Relaxed structures from a DFT study of an adlayer of AlF on Al/Rh-terminated RhAl(110)

They can include metastable forms and reference structures, such as a clean host or a free molecule. Learned potentials proposed many of the starting structures, and made any amorphous part.

A slab (Al41F9Rh32), relaxed in rev-vdW-DF2 with the first 32 atoms held:
82
Lattice="10.3569 0 0 -3.4523 9.7646 0 0 0 25" pbc="T T F"
Rh 0.863 1.221 6
Al 3.452 1.221 6
Rh 6.042 1.221 6
Al 8.631 1.221 6
Al 0 3.662 6
Rh 2.589 3.662 6
Al 5.178 3.662 6
Rh 7.768 3.662 6
Rh -0.863 6.103 6
Al 1.726 6.103 6
Rh 4.315 6.103 6
Al 6.905 6.103 6
Al -1.726 8.544 6
Rh 0.863 8.544 6
Al 3.452 8.544 6
Rh 6.042 8.544 6
Al 0 0 8.114
Rh 2.589 0 8.114
Al 5.178 0 8.114
Rh 7.768 0 8.114
Rh -0.863 2.441 8.114
Al 1.726 2.441 8.114
Rh 4.315 2.441 8.114
Al 6.905 2.441 8.114
Al -1.726 4.882 8.114
Rh 0.863 4.882 8.114
Al 3.452 4.882 8.114
Rh 6.042 4.882 8.114
Rh -2.589 7.324 8.114
Al 0 7.324 8.114
Rh 2.589 7.324 8.114
Al 5.179 7.324 8.114
Rh 6.019 1.219 10.227
Rh 2.586 3.682 10.217
Al 5.169 3.665 10.236
Rh 7.779 3.671 10.241
Rh -0.885 6.114 10.215
Al 1.708 6.129 10.226
Rh 4.28 6.103 10.223
Al 6.896 6.091 10.226
Rh 0.879 8.551 10.185
Al 3.423 8.556 10.224
Rh 6.034 8.555 10.203
Rh 0.853 1.22 10.257
Al 3.427 1.199 10.296
Al 8.633 1.247 10.264
Al -0.025 3.669 10.259
Al -1.731 8.576 10.258
Al 6.908 2.448 12.232
Al 1.716 2.546 12.204
Al 5.145 7.333 12.188
Al -0.12 7.489 12.189
Al 6.798 9.695 12.319
Al 5.007 0.046 12.395
Rh 7.713 0.002 12.401
Rh 4.341 2.484 12.437
Al 3.414 4.905 12.383
Rh 5.997 4.889 12.442
Al 8.613 4.88 12.427
Rh 0.824 4.988 12.392
Rh 7.705 7.259 12.411
Rh 2.495 7.396 12.489
Rh 9.49 2.432 12.692
Rh 2.246 0.216 13.15
Al 1.279 6.5 14.386
Al 3.688 8.313 14.368
Al 8.063 1.191 14.54
Al 3.105 2.109 14.527
Al 5.623 3.509 14.51
Al 0.814 3.802 14.508
Al 6.442 6.323 14.476
Al -1.59 8.042 14.503
Al 0.576 1.305 14.616
F 5.017 7.314 15.183
F 6.954 2.438 15.289
F -0.093 7.346 15.328
F 6.096 4.923 15.639
F 3.676 9.608 15.614
F 9.481 0.856 15.693
F 4.348 2.832 15.705
F 1.268 5.21 15.694
F 7.617 7.197 15.666

A slab (Al41F9Rh32), relaxed in rev-vdW-DF2 with the first 32 atoms held:
82
Lattice="10.3569 0 0 -3.4523 9.7646 0 0 0 25" pbc="T T F"
Rh 0.863 1.221 6
Al 3.452 1.221 6
Rh 6.042 1.221 6
Al 8.631 1.221 6
Al 0 3.662 6
Rh 2.589 3.662 6
Al 5.178 3.662 6
Rh 7.768 3.662 6
Rh -0.863 6.103 6
Al 1.726 6.103 6
Rh 4.315 6.103 6
Al 6.905 6.103 6
Al -1.726 8.544 6
Rh 0.863 8.544 6
Al 3.452 8.544 6
Rh 6.042 8.544 6
Al 0 0 8.114
Rh 2.589 0 8.114
Al 5.178 0 8.114
Rh 7.768 0 8.114
Rh -0.863 2.441 8.114
Al 1.726 2.441 8.114
Rh 4.315 2.441 8.114
Al 6.905 2.441 8.114
Al -1.726 4.882 8.114
Rh 0.863 4.882 8.114
Al 3.452 4.882 8.114
Rh 6.042 4.882 8.114
Rh -2.589 7.324 8.114
Al 0 7.324 8.114
Rh 2.589 7.324 8.114
Al 5.179 7.324 8.114
Rh 0.848 1.233 10.212
Al 3.446 1.24 10.215
Rh 6.026 1.214 10.212
Al 8.629 1.212 10.232
Rh 2.581 3.68 10.18
Al 5.146 3.672 10.226
Rh 7.75 3.67 10.197
Rh -0.882 6.103 10.246
Rh 4.288 6.102 10.23
Al 3.451 8.55 10.241
Rh 6.065 8.547 10.24
Rh 0.88 8.558 10.202
Al -0.007 3.695 10.281
Al 1.701 6.08 10.294
Al 6.902 6.117 10.27
Al -1.74 8.553 10.259
Al 6.855 2.446 12.216
Al 1.654 2.553 12.21
Al 5.197 7.325 12.237
Al 0.009 7.417 12.184
Al 8.519 4.787 12.325
Al 0 0.002 12.428
Al 5.149 0.044 12.416
Rh 2.581 0.078 12.35
Rh 9.437 2.385 12.384
Rh 4.257 2.49 12.394
Al 3.319 4.899 12.409
Rh 5.982 4.887 12.405
Rh 2.614 7.356 12.433
Rh 4.29 9.761 12.434
Rh -2.557 7.311 12.69
Rh 0.544 5.068 13.063
Al 8.235 1.461 14.474
Al 2.79 1.774 14.519
Al 0.413 3.039 14.525
Al 5.322 3.307 14.465
Al 6.365 6.042 14.544
Al 1.402 6.95 14.526
Al 3.919 8.389 14.51
Al -1.002 8.698 14.453
Al -1.091 6.15 14.577
F 6.801 2.429 15.161
F 5.26 7.318 15.271
F 7.847 0.035 15.617
F 9.437 2.256 15.625
F 4.13 2.474 15.607
F 5.484 4.741 15.576
F 2.559 0.285 15.675
F 7.824 5.757 15.673
F 2.646 7.689 15.694

A slab (Al41F9Rh32), relaxed in rev-vdW-DF2 with the first 32 atoms held:
82
Lattice="10.3569 0 0 -3.4523 9.7646 0 0 0 25" pbc="T T F"
Rh 0.863 1.221 6
Al 3.452 1.221 6
Rh 6.042 1.221 6
Al 8.631 1.221 6
Al 0 3.662 6
Rh 2.589 3.662 6
Al 5.178 3.662 6
Rh 7.768 3.662 6
Rh -0.863 6.103 6
Al 1.726 6.103 6
Rh 4.315 6.103 6
Al 6.905 6.103 6
Al -1.726 8.544 6
Rh 0.863 8.544 6
Al 3.452 8.544 6
Rh 6.042 8.544 6
Al 0 0 8.114
Rh 2.589 0 8.114
Al 5.178 0 8.114
Rh 7.768 0 8.114
Rh -0.863 2.441 8.114
Al 1.726 2.441 8.114
Rh 4.315 2.441 8.114
Al 6.905 2.441 8.114
Al -1.726 4.882 8.114
Rh 0.863 4.882 8.114
Al 3.452 4.882 8.114
Rh 6.042 4.882 8.114
Rh -2.589 7.324 8.114
Al 0 7.324 8.114
Rh 2.589 7.324 8.114
Al 5.179 7.324 8.114
Al 3.454 1.218 10.249
Rh 6.05 1.204 10.223
Al -0.009 3.649 10.247
Rh 2.599 3.683 10.203
Al 5.191 3.654 10.204
Rh 7.795 3.658 10.227
Rh -0.888 6.099 10.24
Al 1.722 6.127 10.22
Rh 4.296 6.095 10.219
Al 6.914 6.089 10.233
Al 3.431 8.538 10.229
Rh 6.06 8.54 10.222
Rh 0.852 8.57 10.247
Rh 0.864 1.205 10.251
Al 8.652 1.223 10.257
Al -1.729 8.549 10.263
Al 6.978 2.413 12.221
Al 1.769 2.51 12.175
Al 5.17 7.307 12.174
Al -0.046 7.371 12.202
Al 6.86 9.682 12.322
Al 5.141 0.028 12.405
Rh 4.381 2.462 12.385
Rh 6.024 4.845 12.396
Al 8.651 4.798 12.419
Rh 0.863 4.939 12.376
Al 3.45 4.872 12.367
Rh 4.294 9.727 12.411
Rh 2.55 7.33 12.514
Rh 7.77 7.218 12.557
Rh 2.496 0.096 12.706
Rh -0.758 2.358 12.742
Al 3.194 1.951 14.434
Al 0.73 3.639 14.432
Al 6.439 6.226 14.382
Al 1.308 6.396 14.414
Al 3.743 8.253 14.398
Al 8.125 1.16 14.547
Al 5.664 3.461 14.474
Al -1.456 8.219 14.468
Al 0.745 1.053 14.712
F 5.123 7.271 15.208
F 6.982 2.397 15.267
F -0.058 7.367 15.32
F 4.387 2.774 15.636
F 6.183 4.886 15.623
F 3.749 9.56 15.63
F 9.499 0.93 15.723
F 1.107 5.029 15.661
F -2.235 9.204 15.758

A slab (Al41F9Rh32), relaxed in rev-vdW-DF2 with the first 32 atoms held:
82
Lattice="10.3569 0 0 -3.4523 9.7646 0 0 0 25" pbc="T T F"
Rh 0.863 1.221 6
Al 3.452 1.221 6
Rh 6.042 1.221 6
Al 8.631 1.221 6
Al 0 3.662 6
Rh 2.589 3.662 6
Al 5.178 3.662 6
Rh 7.768 3.662 6
Rh -0.863 6.103 6
Al 1.726 6.103 6
Rh 4.315 6.103 6
Al 6.905 6.103 6
Al -1.726 8.544 6
Rh 0.863 8.544 6
Al 3.452 8.544 6
Rh 6.042 8.544 6
Al 0 0 8.114
Rh 2.589 0 8.114
Al 5.178 0 8.114
Rh 7.768 0 8.114
Rh -0.863 2.441 8.114
Al 1.726 2.441 8.114
Rh 4.315 2.441 8.114
Al 6.905 2.441 8.114
Al -1.726 4.882 8.114
Rh 0.863 4.882 8.114
Al 3.452 4.882 8.114
Rh 6.042 4.882 8.114
Rh -2.589 7.324 8.114
Al 0 7.324 8.114
Rh 2.589 7.324 8.114
Al 5.179 7.324 8.114
Rh 6.007 1.22 10.233
Rh 2.591 3.68 10.222
Al 5.175 3.663 10.239
Rh 7.787 3.659 10.233
Rh -0.876 6.109 10.217
Al 1.712 6.122 10.22
Rh 4.308 6.096 10.207
Al 6.903 6.085 10.227
Rh 6.043 8.546 10.207
Rh 0.855 8.566 10.168
Al 3.428 8.556 10.205
Rh 0.853 1.219 10.269
Al 3.423 1.202 10.299
Al 8.627 1.227 10.264
Al -0.011 3.675 10.267
Al -1.723 8.573 10.273
Al 6.913 2.434 12.236
Al 1.715 2.562 12.23
Al 5.153 7.328 12.215
Al -0.058 7.45 12.204
Rh 2.55 7.38 12.332
Al 6.791 9.676 12.337
Al 5.034 0.027 12.398
Al 3.449 4.915 12.37
Rh 6.019 4.871 12.44
Al 8.617 4.873 12.394
Rh 0.858 4.991 12.436
Rh 7.731 7.249 12.405
Rh 4.251 9.75 12.399
Rh 4.319 2.478 12.459
Rh -0.847 2.428 12.616
Rh 2.268 0.184 13.073
Al 8.066 1.11 14.539
Al 5.645 3.492 14.525
Al 0.214 3.901 14.528
Al 6.504 6.301 14.492
Al 1.504 6.494 14.464
Al -1.507 8.002 14.494
Al 3.585 8.143 14.466
Al 0.636 1.344 14.574
Al 3.125 2.055 14.56
F 5.082 7.283 15.157
F 6.964 2.387 15.255
F -0.025 7.332 15.29
F 9.536 0.854 15.629
F 6.138 4.894 15.633
F 7.668 7.206 15.648
F 3.737 9.569 15.594
F 4.358 2.817 15.712
F -0.756 4.454 15.803

A slab (Al42F10Rh32), relaxed in rev-vdW-DF2 with the first 32 atoms held:
84
Lattice="10.3569 0 0 -3.4523 9.7646 0 0 0 25" pbc="T T F"
Rh 0.863 1.221 6
Al 3.452 1.221 6
Rh 6.042 1.221 6
Al 8.631 1.221 6
Al 0 3.662 6
Rh 2.589 3.662 6
Al 5.178 3.662 6
Rh 7.768 3.662 6
Rh -0.863 6.103 6
Al 1.726 6.103 6
Rh 4.315 6.103 6
Al 6.905 6.103 6
Al -1.726 8.544 6
Rh 0.863 8.544 6
Al 3.452 8.544 6
Rh 6.042 8.544 6
Al 0 0 8.114
Rh 2.589 0 8.114
Al 5.178 0 8.114
Rh 7.768 0 8.114
Rh -0.863 2.441 8.114
Al 1.726 2.441 8.114
Rh 4.315 2.441 8.114
Al 6.905 2.441 8.114
Al -1.726 4.882 8.114
Rh 0.863 4.882 8.114
Al 3.452 4.882 8.114
Rh 6.042 4.882 8.114
Rh -2.589 7.324 8.114
Al 0 7.324 8.114
Rh 2.589 7.324 8.114
Al 5.179 7.324 8.114
Rh 0.873 1.207 10.203
Al 3.453 1.234 10.208
Rh 6.066 1.228 10.249
Al 8.624 1.199 10.245
Al -0.001 3.662 10.197
Rh 2.59 3.666 10.207
Rh -0.853 6.089 10.203
Al 1.727 6.117 10.208
Rh 4.34 6.111 10.249
Al 6.897 6.081 10.245
Al -1.727 8.544 10.197
Rh 0.864 8.549 10.207
Al 5.188 3.669 10.264
Rh 7.745 3.656 10.262
Rh 6.019 8.538 10.263
Al 3.462 8.551 10.264
Al 5.181 0.012 12.231
Al 3.455 4.894 12.231
Al 10.325 0.04 12.319
Rh -0.806 2.436 12.287
Al 1.724 2.451 12.345
Al 8.599 4.923 12.319
Rh -2.532 7.318 12.287
Al -0.002 7.333 12.345
Rh 2.589 0.018 12.365
Rh 4.267 2.446 12.411
Al 6.839 2.432 12.407
Rh 0.863 4.901 12.364
Rh 2.541 7.328 12.411
Al 5.113 7.315 12.407
Rh 6.052 4.871 12.715
Rh 4.326 9.754 12.715
Al -0.301 3.88 14.298
Al -2.029 8.764 14.299
Al 8.443 1.763 14.444
Al 6.718 6.645 14.443
Al 3.579 0.831 14.462
Al 1.853 5.714 14.462
Al 4.427 3.602 14.559
Al 2.703 8.485 14.559
Al 7.259 3.989 14.867
Al 5.535 8.872 14.868
F 3.304 4.873 15.243
F 1.579 9.756 15.243
F 3.545 2.254 15.564
F 0.731 4.686 15.589
F 1.82 7.137 15.564
F -0.995 9.566 15.589
F 9.077 0.724 15.815
F 5.686 3.646 15.842
F 7.352 5.605 15.814
F 3.961 8.528 15.842

A slab (Al42F10Rh32), relaxed in rev-vdW-DF2 with the first 32 atoms held:
84
Lattice="10.3569 0 0 -3.4523 9.7646 0 0 0 25" pbc="T T F"
Rh 0.863 1.221 6
Al 3.452 1.221 6
Rh 6.042 1.221 6
Al 8.631 1.221 6
Al 0 3.662 6
Rh 2.589 3.662 6
Al 5.178 3.662 6
Rh 7.768 3.662 6
Rh -0.863 6.103 6
Al 1.726 6.103 6
Rh 4.315 6.103 6
Al 6.905 6.103 6
Al -1.726 8.544 6
Rh 0.863 8.544 6
Al 3.452 8.544 6
Rh 6.042 8.544 6
Al 0 0 8.114
Rh 2.589 0 8.114
Al 5.178 0 8.114
Rh 7.768 0 8.114
Rh -0.863 2.441 8.114
Al 1.726 2.441 8.114
Rh 4.315 2.441 8.114
Al 6.905 2.441 8.114
Al -1.726 4.882 8.114
Rh 0.863 4.882 8.114
Al 3.452 4.882 8.114
Rh 6.042 4.882 8.114
Rh -2.589 7.324 8.114
Al 0 7.324 8.114
Rh 2.589 7.324 8.114
Al 5.179 7.324 8.114
Rh 6.037 1.23 10.225
Al 5.16 3.638 10.237
Rh 7.791 3.637 10.238
Rh -0.873 6.111 10.219
Al 1.723 6.099 10.207
Rh 4.3 6.109 10.187
Al 6.913 6.108 10.187
Rh 0.861 8.541 10.214
Al 3.457 8.546 10.212
Al -1.716 8.556 10.213
Rh 6.039 8.554 10.204
Al 3.455 1.239 10.281
Al 8.627 1.233 10.262
Rh 0.86 1.252 10.257
Rh 2.581 3.648 10.268
Al -0.012 3.659 10.27
Al -0.004 0.017 12.232
Al 5.182 0.003 12.231
Rh 6.066 4.907 12.247
Al -1.702 4.881 12.345
Al 3.546 4.877 12.295
Al 5.17 7.319 12.306
Al 1.711 2.377 12.433
Al 6.849 2.416 12.359
Rh 0.852 4.939 12.356
Al 0.002 7.324 12.358
Rh 2.606 7.315 12.379
Rh 7.754 7.348 12.366
Rh -0.852 9.713 12.434
Rh 4.312 9.735 12.415
Rh 4.257 2.412 12.656
Rh 9.41 2.451 12.7
Al 7.024 6.085 14.323
Al 2.107 5.844 14.358
Al 0.458 3.631 14.458
Al 5.491 3.905 14.532
Al 3.044 8.524 14.472
Al -2.045 8.593 14.456
Al 8.833 0.478 14.557
Al 3.692 0.563 14.573
Al 2.981 3.312 14.901
Al 8.067 3.26 14.863
F -3.397 9.617 15.239
F 1.808 9.658 15.241
F 5.664 5.702 15.413
F -2.482 7.149 15.555
F 2.425 7.142 15.608
F 4.424 8.938 15.551
F -0.733 9.077 15.593
F 8.351 1.669 15.815
F -0.793 3.965 15.764
F 3.33 1.746 15.885

A slab (Al42F10Rh32), relaxed in rev-vdW-DF2 with the first 32 atoms held:
84
Lattice="10.3569 0 0 -3.4523 9.7646 0 0 0 25" pbc="T T F"
Rh 0.863 1.221 6
Al 3.452 1.221 6
Rh 6.042 1.221 6
Al 8.631 1.221 6
Al 0 3.662 6
Rh 2.589 3.662 6
Al 5.178 3.662 6
Rh 7.768 3.662 6
Rh -0.863 6.103 6
Al 1.726 6.103 6
Rh 4.315 6.103 6
Al 6.905 6.103 6
Al -1.726 8.544 6
Rh 0.863 8.544 6
Al 3.452 8.544 6
Rh 6.042 8.544 6
Al 0 0 8.114
Rh 2.589 0 8.114
Al 5.178 0 8.114
Rh 7.768 0 8.114
Rh -0.863 2.441 8.114
Al 1.726 2.441 8.114
Rh 4.315 2.441 8.114
Al 6.905 2.441 8.114
Al -1.726 4.882 8.114
Rh 0.863 4.882 8.114
Al 3.452 4.882 8.114
Rh 6.042 4.882 8.114
Rh -2.589 7.324 8.114
Al 0 7.324 8.114
Rh 2.589 7.324 8.114
Al 5.179 7.324 8.114
Rh 0.877 1.205 10.203
Al 3.457 1.236 10.209
Rh 6.067 1.23 10.249
Al 8.625 1.197 10.245
Al 0 3.658 10.198
Rh 2.594 3.668 10.208
Rh -0.851 6.087 10.205
Al 1.73 6.117 10.209
Rh 4.339 6.111 10.249
Al 6.898 6.079 10.244
Al -1.727 8.541 10.195
Rh 0.867 8.551 10.208
Al 5.191 3.671 10.268
Rh 7.747 3.654 10.266
Rh 6.019 8.535 10.261
Al 3.464 8.552 10.266
Al 5.186 0.016 12.231
Al 3.459 4.897 12.233
Al 10.331 0.023 12.307
Rh -0.799 2.419 12.292
Al 1.733 2.449 12.335
Al 8.602 4.909 12.318
Rh -2.53 7.308 12.287
Al 0.008 7.329 12.329
Rh 2.591 0.014 12.366
Al 6.849 2.428 12.411
Rh 4.272 2.45 12.42
Rh 0.863 4.897 12.367
Rh 2.545 7.33 12.422
Al 5.125 7.305 12.406
Rh 6.057 4.875 12.759
Rh 4.333 9.748 12.754
Al -0.261 3.836 14.295
Al -1.951 8.696 14.289
Al 3.56 0.86 14.459
Al 8.463 1.76 14.475
Al 1.838 5.725 14.463
Al 6.739 6.659 14.49
Al 4.408 3.623 14.569
Al 2.654 8.496 14.569
Al 7.224 3.958 14.89
Al 5.462 8.823 14.893
F 5.001 0.013 15.255
F 3.29 4.897 15.257
F 3.502 2.279 15.566
F 0.721 4.686 15.592
F 1.76 7.149 15.565
F -1.016 9.588 15.59
F 9.127 0.666 15.81
F 7.384 5.564 15.827
F 5.655 3.639 15.866
F 3.898 8.528 15.872

A slab (Al42F10Rh32), relaxed in rev-vdW-DF2 with the first 32 atoms held:
84
Lattice="10.3569 0 0 -3.4523 9.7646 0 0 0 25" pbc="T T F"
Rh 0.863 1.221 6
Al 3.452 1.221 6
Rh 6.042 1.221 6
Al 8.631 1.221 6
Al 0 3.662 6
Rh 2.589 3.662 6
Al 5.178 3.662 6
Rh 7.768 3.662 6
Rh -0.863 6.103 6
Al 1.726 6.103 6
Rh 4.315 6.103 6
Al 6.905 6.103 6
Al -1.726 8.544 6
Rh 0.863 8.544 6
Al 3.452 8.544 6
Rh 6.042 8.544 6
Al 0 0 8.114
Rh 2.589 0 8.114
Al 5.178 0 8.114
Rh 7.768 0 8.114
Rh -0.863 2.441 8.114
Al 1.726 2.441 8.114
Rh 4.315 2.441 8.114
Al 6.905 2.441 8.114
Al -1.726 4.882 8.114
Rh 0.863 4.882 8.114
Al 3.452 4.882 8.114
Rh 6.042 4.882 8.114
Rh -2.589 7.324 8.114
Al 0 7.324 8.114
Rh 2.589 7.324 8.114
Al 5.179 7.324 8.114
Rh 0.853 1.245 10.24
Rh 6.03 1.239 10.226
Rh 2.57 3.64 10.243
Al 5.159 3.648 10.231
Rh 7.787 3.648 10.249
Rh -0.862 6.106 10.218
Al 1.723 6.107 10.204
Rh 4.301 6.125 10.186
Al 6.911 6.108 10.202
Al -1.725 8.539 10.225
Rh 0.861 8.542 10.214
Al 3.46 8.556 10.218
Rh 6.036 8.553 10.214
Al 3.443 1.229 10.266
Al 8.623 1.242 10.268
Al -0.019 3.656 10.274
Al 5.172 0.02 12.233
Al 10.342 0.018 12.234
Al 3.502 4.883 12.225
Rh 6.018 4.901 12.263
Al 1.679 2.37 12.413
Al 6.844 2.431 12.358
Al -1.683 4.892 12.355
Rh 0.888 4.939 12.362
Al 0.001 7.326 12.368
Rh 2.615 7.336 12.382
Al 5.192 7.325 12.366
Rh 7.763 7.305 12.396
Rh -0.871 9.715 12.415
Rh 4.31 9.758 12.424
Rh 4.226 2.438 12.599
Rh 9.397 2.481 12.73
Al 5.298 4.017 14.43
Al 2.144 5.882 14.355
Al 7.216 5.878 14.412
Al 0.468 3.637 14.465
Al -2.166 8.564 14.475
Al 3.071 8.576 14.47
Al 3.643 0.509 14.557
Al 8.824 0.625 14.564
Al 2.913 3.271 14.883
Al 8.143 3.473 15.049
F 1.757 9.625 15.23
F -3.42 9.704 15.218
F 6.374 2.912 15.461
F 2.52 7.155 15.612
F 7.6 7.236 15.626
F -0.808 9.039 15.572
F 4.389 9.104 15.574
F 3.36 1.73 15.857
F 8.51 1.808 15.871
F -0.592 3.974 15.9

A slab (Al43F11Rh32), relaxed in rev-vdW-DF2 with the first 32 atoms held:
86
Lattice="10.3569 0 0 -3.4523 9.7646 0 0 0 25" pbc="T T F"
Rh 0.863 1.221 6
Al 3.452 1.221 6
Rh 6.042 1.221 6
Al 8.631 1.221 6
Al 0 3.662 6
Rh 2.589 3.662 6
Al 5.178 3.662 6
Rh 7.768 3.662 6
Rh -0.863 6.103 6
Al 1.726 6.103 6
Rh 4.315 6.103 6
Al 6.905 6.103 6
Al -1.726 8.544 6
Rh 0.863 8.544 6
Al 3.452 8.544 6
Rh 6.042 8.544 6
Al 0 0 8.114
Rh 2.589 0 8.114
Al 5.178 0 8.114
Rh 7.768 0 8.114
Rh -0.863 2.441 8.114
Al 1.726 2.441 8.114
Rh 4.315 2.441 8.114
Al 6.905 2.441 8.114
Al -1.726 4.882 8.114
Rh 0.863 4.882 8.114
Al 3.452 4.882 8.114
Rh 6.042 4.882 8.114
Rh -2.589 7.324 8.114
Al 0 7.324 8.114
Rh 2.589 7.324 8.114
Al 5.179 7.324 8.114
Rh 0.866 1.207 10.216
Al 3.441 1.238 10.219
Rh 7.73 3.627 10.21
Al 0.009 3.668 10.212
Rh 2.577 3.673 10.219
Rh -0.856 6.094 10.212
Al 1.726 6.115 10.225
Rh 4.337 6.106 10.234
Al -1.74 8.539 10.229
Rh 0.87 8.573 10.175
Rh 6.062 1.228 10.253
Al 8.634 1.199 10.276
Al 5.177 3.67 10.263
Al 6.897 6.081 10.26
Rh 6.044 8.529 10.274
Al 3.47 8.561 10.258
Al 5.174 0.028 12.245
Al 8.56 4.763 12.186
Al 3.451 4.906 12.237
Al 0.067 7.455 12.223
Rh -0.746 2.461 12.325
Rh 2.556 0.016 12.389
Al 10.33 0.017 12.368
Rh 4.254 2.447 12.418
Al 6.839 2.432 12.411
Al 1.732 2.485 12.352
Rh -2.493 7.237 12.426
Al 5.105 7.344 12.352
Rh 2.582 7.362 12.383
Rh 0.815 5.032 12.512
Rh 7.771 0.03 12.687
Rh 6.051 4.855 12.73
Al -1.079 6.192 14.252
Al 8.443 1.755 14.438
Al -0.248 3.771 14.446
Al 3.548 0.939 14.467
Al 6.403 6.628 14.475
Al -2.061 8.842 14.489
Al 4.638 3.612 14.565
Al 1.993 5.542 14.569
Al 2.622 8.437 14.564
Al 7.432 4.095 14.928
Al 5.487 8.924 14.885
F 1.43 9.649 15.241
F 3.542 4.908 15.288
F -1.048 7.528 15.473
F 2.233 0.3 15.594
F 3.753 2.33 15.593
F 1.868 7.006 15.59
F 1.076 4.306 15.657
F 3.872 8.579 15.827
F 8.966 0.743 15.872
F 5.887 3.575 15.865
F 7.115 5.733 15.899

A slab (Al43F11Rh32), relaxed in rev-vdW-DF2 with the first 32 atoms held:
86
Lattice="10.3569 0 0 -3.4523 9.7646 0 0 0 25" pbc="T T F"
Rh 0.863 1.221 6
Al 3.452 1.221 6
Rh 6.042 1.221 6
Al 8.631 1.221 6
Al 0 3.662 6
Rh 2.589 3.662 6
Al 5.178 3.662 6
Rh 7.768 3.662 6
Rh -0.863 6.103 6
Al 1.726 6.103 6
Rh 4.315 6.103 6
Al 6.905 6.103 6
Al -1.726 8.544 6
Rh 0.863 8.544 6
Al 3.452 8.544 6
Rh 6.042 8.544 6
Al 0 0 8.114
Rh 2.589 0 8.114
Al 5.178 0 8.114
Rh 7.768 0 8.114
Rh -0.863 2.441 8.114
Al 1.726 2.441 8.114
Rh 4.315 2.441 8.114
Al 6.905 2.441 8.114
Al -1.726 4.882 8.114
Rh 0.863 4.882 8.114
Al 3.452 4.882 8.114
Rh 6.042 4.882 8.114
Rh -2.589 7.324 8.114
Al 0 7.324 8.114
Rh 2.589 7.324 8.114
Al 5.179 7.324 8.114
Rh 0.869 1.21 10.221
Al 3.441 1.23 10.232
Rh 6.064 1.235 10.241
Al -0.015 3.66 10.235
Rh 2.598 3.689 10.18
Al 5.199 3.689 10.245
Rh -0.873 6.096 10.222
Al 1.702 6.124 10.218
Rh 4.325 6.115 10.243
Rh 6.004 8.517 10.204
Al -1.725 8.556 10.22
Rh 0.84 8.556 10.21
Al 8.623 1.207 10.266
Rh 7.771 3.649 10.287
Al 6.9 6.083 10.267
Al 3.44 8.556 10.252
Al 5.166 0.016 12.2
Al 1.78 2.59 12.239
Al 3.419 4.935 12.233
Al 6.801 9.646 12.21
Rh -2.529 7.351 12.332
Rh -0.743 2.341 12.447
Rh 4.304 2.498 12.383
Al 6.831 2.476 12.372
Rh 0.821 4.911 12.394
Al 8.6 4.913 12.38
Rh 2.5 7.349 12.415
Al 5.072 7.338 12.366
Al -0.031 7.374 12.351
Rh 2.49 0.169 12.581
Rh 6.014 4.921 12.708
Rh 4.293 9.761 12.734
Al 0.71 1.239 14.318
Al 3.852 1.032 14.366
Al 6.6 6.648 14.428
Al 8.163 1.773 14.481
Al -0.288 3.931 14.491
Al 1.808 5.86 14.476
Al -1.897 8.566 14.473
Al 4.454 3.741 14.55
Al 2.802 8.561 14.576
Al 7.29 4.094 14.904
Al 5.659 8.988 14.95
F 3.215 4.893 15.229
F 5.088 0.058 15.28
F 0.71 2.622 15.484
F 3.647 2.3 15.595
F 0.551 5.14 15.6
F 1.972 7.256 15.59
F 7.316 5.71 15.822
F -0.937 8.169 15.807
F 8.821 0.876 15.918
F 5.679 3.784 15.855
F 4.066 8.549 15.858

A slab (Al43F11Rh32), relaxed in rev-vdW-DF2 with the first 32 atoms held:
86
Lattice="10.3569 0 0 -3.4523 9.7646 0 0 0 25" pbc="T T F"
Rh 0.863 1.221 6
Al 3.452 1.221 6
Rh 6.042 1.221 6
Al 8.631 1.221 6
Al 0 3.662 6
Rh 2.589 3.662 6
Al 5.178 3.662 6
Rh 7.768 3.662 6
Rh -0.863 6.103 6
Al 1.726 6.103 6
Rh 4.315 6.103 6
Al 6.905 6.103 6
Al -1.726 8.544 6
Rh 0.863 8.544 6
Al 3.452 8.544 6
Rh 6.042 8.544 6
Al 0 0 8.114
Rh 2.589 0 8.114
Al 5.178 0 8.114
Rh 7.768 0 8.114
Rh -0.863 2.441 8.114
Al 1.726 2.441 8.114
Rh 4.315 2.441 8.114
Al 6.905 2.441 8.114
Al -1.726 4.882 8.114
Rh 0.863 4.882 8.114
Al 3.452 4.882 8.114
Rh 6.042 4.882 8.114
Rh -2.589 7.324 8.114
Al 0 7.324 8.114
Rh 2.589 7.324 8.114
Al 5.179 7.324 8.114
Rh 6.039 1.232 10.237
Rh 7.773 3.616 10.195
Rh -0.859 6.111 10.221
Al 1.728 6.088 10.236
Rh 4.306 6.103 10.205
Al 6.916 6.119 10.202
Al -1.715 8.55 10.231
Al 3.468 8.533 10.22
Rh 6.055 8.537 10.216
Rh 0.88 8.553 10.194
Rh 0.858 1.245 10.251
Al 3.461 1.242 10.267
Al 8.632 1.218 10.254
Al 5.155 3.646 10.258
Al -0.008 3.658 10.267
Rh 2.562 3.665 10.274
Al 0.004 -0.001 12.228
Al 8.556 4.799 12.191
Al 1.755 9.761 12.243
Al 3.515 4.878 12.328
Rh 6.074 4.934 12.277
Al 5.22 7.316 12.34
Al 0.083 7.413 12.259
Al 1.761 2.386 12.361
Al 6.872 2.42 12.384
Rh 2.621 7.285 12.405
Rh 4.324 9.723 12.406
Rh -0.839 9.753 12.425
Rh 0.756 4.944 12.503
Rh -2.479 7.33 12.511
Rh 4.301 2.425 12.593
Rh 9.427 2.445 12.665
Al -0.727 5.873 14.343
Al 8.779 0.684 14.533
Al 0.559 3.278 14.484
Al 5.498 3.903 14.502
Al 2.134 5.877 14.533
Al 7.047 6.078 14.509
Al 3.197 8.527 14.47
Al -2.211 8.733 14.532
Al 3.72 0.456 14.578
Al 3.044 3.248 14.87
Al 8.129 3.494 14.918
F 0.051 0.191 15.242
F 1.813 9.507 15.239
F 5.608 5.621 15.471
F 0.552 6.346 15.533
F 2.958 7.106 15.62
F -0.808 9.068 15.607
F 4.51 9.116 15.556
F 7.409 7.496 15.688
F 8.169 1.823 15.781
F 3.465 1.684 15.856
F -0.511 3.648 15.901
